Relaxed structures: Pm-3m LaMg(111) on R-3m B13C2(0001)

1 cell of LaMg(111) on 1 of B13C2(0001), with [1-10] along [11-20]; the film is strained by +0.7% and +0.7% in the plane and −0.2% along its normal. The learned potential PET-MAD placed the film on the substrate, for up to three pairs of terminations. DFT then relaxed up to 6 Å on each side of the interface, with the rest of the substrate held and the rest of the film rigid, and the same atoms of each slab alone.

The interface (39 B, 6 C, 6 La and 6 Mg atoms), relaxed in r2SCAN+rVV10:
57
Lattice="5.6441 0 0 -2.822 4.8879 0 0 0 38.4" pbc="T T F"
B -1.826 4.305 7.291
B -1.056 2.873 7.755
B 0.608 2.909 7.816
B -0.195 4.368 7.75
C 5.623 0.011 8.275
B -0.121 1.576 8.628
B 1.394 4.205 8.631
B -1.551 4.153 8.996
B 1.381 2.46 9.26
B 2.794 0.115 9.416
B 4.121 2.409 9.416
C 2.718 1.69 9.659
B -0.035 2.196 10.379
B 0.902 3.821 10.38
B -0.895 3.775 10.482
B 2.723 1.7 11.102
B 0 1.031 11.727
B -1.929 4.372 11.727
B 1.929 4.372 11.727
C 2.822 1.629 12.519
B 1.454 0.84 12.795
B 4.19 0.84 12.795
B 2.822 3.209 12.795
B 0 1.679 13.396
B -1.368 4.048 13.396
B 1.368 4.048 13.396
C 0 3.259 13.672
B 0.903 0.522 14.467
B 4.735 0.523 14.464
B 2.82 3.845 14.467
B -0.006 3.276 15.094
B 1.913 1.106 15.752
B 3.726 1.105 15.753
B 2.82 2.676 15.752
C -0.004 3.262 16.551
B -1.395 2.457 16.824
B 1.387 2.457 16.823
B -0.004 4.868 16.829
B 1.343 0.78 17.427
B 4.294 0.78 17.428
B 2.818 3.335 17.426
C 5.641 0.002 17.604
B 2.818 0.63 18.537
B 1.949 2.134 18.533
B 3.686 2.133 18.536
Mg -0.008 3.263 18.76
La 5.626 0.006 19.873
Mg 2.808 1.633 20.903
La -0.011 3.259 22.197
Mg 5.632 0 23.241
La 2.8 1.634 24.368
Mg -0.022 3.264 25.51
La 5.619 0.004 26.61
Mg 2.799 1.63 27.807
La -0.023 3.256 28.967
Mg 2.799 4.88 29.969
La 2.799 1.617 31.049

The slab of R-3m B13C2(0001) alone (39 B and 6 C atoms), relaxed in r2SCAN+rVV10:
45
Lattice="5.6441 0 0 -2.822 4.8879 0 0 0 25.6" pbc="T T F"
B -1.826 4.305 7.248
B -1.056 2.873 7.712
B -0.195 4.368 7.707
B 0.608 2.909 7.773
C 5.623 0.011 8.232
B -0.121 1.576 8.585
B 1.394 4.205 8.588
B -1.551 4.153 8.953
B 1.381 2.46 9.217
B 2.794 0.115 9.373
B 4.121 2.409 9.373
C 2.718 1.69 9.616
B -0.035 2.196 10.336
B 0.902 3.821 10.337
B -0.895 3.775 10.439
B 2.723 1.7 11.059
B 0 1.031 11.684
B -1.929 4.372 11.684
B 1.929 4.372 11.684
C 2.822 1.629 12.476
B 1.454 0.84 12.752
B 4.19 0.84 12.752
B 2.822 3.209 12.752
B 0 1.679 13.353
B -1.368 4.048 13.353
B 1.368 4.048 13.353
C 0 3.259 13.629
B 0.908 0.527 14.431
B 4.731 0.527 14.427
B 2.82 3.84 14.431
B -0.007 3.263 15.045
B 1.895 1.096 15.754
B 3.746 1.096 15.755
B 2.821 2.7 15.755
C -0.003 3.261 16.494
B -1.345 2.485 16.813
B 1.34 2.486 16.81
B -0.002 4.811 16.812
B 1.335 0.774 17.448
B 2.819 3.346 17.449
B 4.304 0.774 17.45
C 5.641 0.002 17.578
B 2.819 0.702 18.355
B 2.014 2.096 18.353
B 3.624 2.096 18.355

The strained slab of Pm-3m LaMg(111) alone (6 La and 6 Mg atoms), relaxed in r2SCAN+rVV10:
12
Lattice="5.6441 0 0 -2.822 4.8879 0 0 0 25.6" pbc="T T F"
Mg -0.023 3.25 6.723
La 2.792 4.883 7.694
Mg 2.794 1.623 8.537
La -0.028 3.251 9.918
Mg 2.794 4.879 11.021
La 2.793 1.62 12.143
Mg -0.029 3.249 13.285
La 2.79 4.877 14.384
Mg 2.792 1.615 15.581
La -0.03 3.242 16.741
Mg 2.792 4.866 17.744
La 2.792 1.602 18.823

The interface (39 B, 6 C, 6 La and 6 Mg atoms), relaxed in r2SCAN+rVV10:
57
Lattice="5.6441 0 0 -2.822 4.8879 0 0 0 38.4" pbc="T T F"
B -1.826 4.305 7.109
B -1.056 2.873 7.573
B 0.608 2.909 7.634
B -0.195 4.368 7.568
C 5.623 0.011 8.093
B -0.121 1.576 8.445
B 1.394 4.205 8.449
B -1.551 4.153 8.813
B 1.381 2.46 9.077
B 2.794 0.115 9.234
B 4.121 2.409 9.234
C 2.718 1.69 9.477
B -0.035 2.196 10.197
B 0.902 3.821 10.197
B -0.895 3.775 10.3
B 2.723 1.7 10.92
B 0 1.031 11.544
B -1.929 4.372 11.544
B 1.929 4.372 11.544
C 2.822 1.629 12.336
B 1.454 0.84 12.613
B 4.19 0.84 12.613
B 2.822 3.209 12.613
B 0 1.679 13.213
B -1.368 4.048 13.213
B 1.368 4.048 13.213
C 0 3.259 13.489
B 0.904 0.525 14.283
B 4.732 0.526 14.28
B 2.819 3.843 14.283
B -0.004 3.265 14.916
B 1.904 1.1 15.583
B 3.739 1.1 15.585
B 2.821 2.688 15.583
C -0.003 3.261 16.373
B -1.376 2.467 16.665
B 1.371 2.467 16.664
B -0.002 4.847 16.666
B 1.36 0.788 17.251
B 4.279 0.788 17.252
B 2.82 3.316 17.25
C 5.642 0.001 17.36
B 2.819 0.605 18.364
B 1.93 2.144 18.362
B 3.708 2.144 18.363
Mg -0.008 3.263 19.334
La 5.634 0.006 19.599
La 2.815 1.633 21.129
Mg -2.804 4.878 22.771
La 0.004 3.257 23.514
Mg 2.827 1.627 24.82
La -2.817 4.885 25.962
Mg 0.007 3.255 27.057
La 2.829 1.621 28.189
Mg -2.807 4.88 29.532
La 0.016 3.25 30.409
Mg 2.838 1.624 31.33

The strained slab of Pm-3m LaMg(111) alone (6 La and 6 Mg atoms), relaxed in r2SCAN+rVV10:
12
Lattice="5.6441 0 0 -2.822 4.8879 0 0 0 25.6" pbc="T T F"
La -2.805 4.87 6.751
Mg 0.019 3.241 7.76
La 2.838 1.616 8.89
Mg -2.808 4.878 10.062
La 0.02 3.248 11.13
Mg 2.837 1.623 12.317
La -2.807 4.881 13.459
Mg 0.018 3.251 14.554
La 2.84 1.617 15.686
Mg -2.796 4.876 17.029
La 0.027 3.246 17.907
Mg 2.849 1.62 18.827

The interface (39 B, 6 C, 6 La and 6 Mg atoms), relaxed in r2SCAN+rVV10:
57
Lattice="5.6441 0 0 -2.822 4.8879 0 0 0 38.4" pbc="T T F"
C 2.825 4.881 7.3
B 0.002 1.476 7.62
B -1.534 4.137 7.612
B 1.543 4.139 7.621
B 2.824 0.022 8.076
C 2.826 1.62 8.093
B 1.439 2.423 8.081
B 4.212 2.425 8.074
B -0.001 2.237 9.132
B -0.881 3.76 9.13
B 0.88 3.76 9.132
B 2.814 1.642 9.563
B 0.001 1.02 10.363
B -1.933 4.378 10.36
B 1.938 4.378 10.361
C 2.821 1.63 11.03
B 1.454 0.84 11.405
B 4.19 0.84 11.405
B 2.822 3.209 11.405
B 0 1.679 12.005
B -1.368 4.048 12.005
B 1.368 4.048 12.005
C 0 3.259 12.281
B 0.893 0.515 13.074
B 4.751 0.515 13.074
B 2.822 3.857 13.074
B 0 3.259 13.718
B 1.915 1.102 14.361
B 3.73 1.101 14.361
B 2.824 2.702 14.384
C 0 3.218 15.167
B -1.404 2.463 15.442
B 1.405 2.465 15.44
B 0 4.798 15.428
B 1.402 0.751 16.03
B 4.241 0.751 16.03
B 2.822 3.316 16.158
C 0 0.063 16.468
B 2.821 0.421 17.142
B 1.911 2.042 17.156
B 3.729 2.041 17.156
B 0.001 1.391 17.279
B 0.84 2.436 18.449
B -0.844 2.432 18.451
B -0.003 4.002 18.509
La 2.818 4.286 18.984
Mg 2.821 1.148 19.743
La 0.003 2.898 21.094
Mg 2.813 4.516 22.512
La 2.818 1.281 23.495
Mg -0.006 2.904 24.684
La 2.816 4.534 25.826
Mg 2.816 1.272 26.921
La -0.01 2.9 28.053
Mg 2.816 4.522 29.396
La 2.816 1.262 30.274
Mg -0.003 2.893 31.194

The slab of R-3m B13C2(0001) alone (39 B and 6 C atoms), relaxed in r2SCAN+rVV10:
45
Lattice="5.6441 0 0 -2.822 4.8879 0 0 0 24" pbc="T T F"
C 2.825 4.881 6.548
B 0.002 1.476 6.868
B -1.534 4.137 6.86
B 1.543 4.139 6.869
B 2.824 0.022 7.324
C 2.826 1.62 7.341
B 1.439 2.423 7.329
B 4.212 2.425 7.322
B -0.001 2.237 8.38
B -0.881 3.76 8.378
B 0.88 3.76 8.38
B 2.814 1.642 8.812
B 0.001 1.02 9.611
B -1.933 4.378 9.608
B 1.938 4.378 9.609
C 2.821 1.63 10.278
B 1.454 0.84 10.653
B 4.19 0.84 10.653
B 2.822 3.209 10.653
B 0 1.679 11.254
B -1.368 4.048 11.254
B 1.368 4.048 11.254
C 0 3.259 11.53
B 0.893 0.515 12.322
B 4.751 0.515 12.322
B 2.822 3.857 12.322
B 0 3.259 12.966
B 1.889 1.088 13.634
B 3.723 1.108 13.606
B 2.806 2.659 13.587
C 0.025 3.282 14.414
B 1.382 2.442 14.667
B -1.349 2.476 14.657
B -0.014 4.875 14.7
B 2.845 3.315 15.242
B 4.289 0.796 15.278
B 1.342 0.781 15.382
C 2.794 4.869 15.739
B 2.835 0.683 16.388
B 1.985 2.171 16.37
B 3.831 2.181 16.352
B 2.046 4.096 16.795
B -0.512 2.823 17.188
B 0.357 4.324 17.358
B 1.068 2.975 17.537
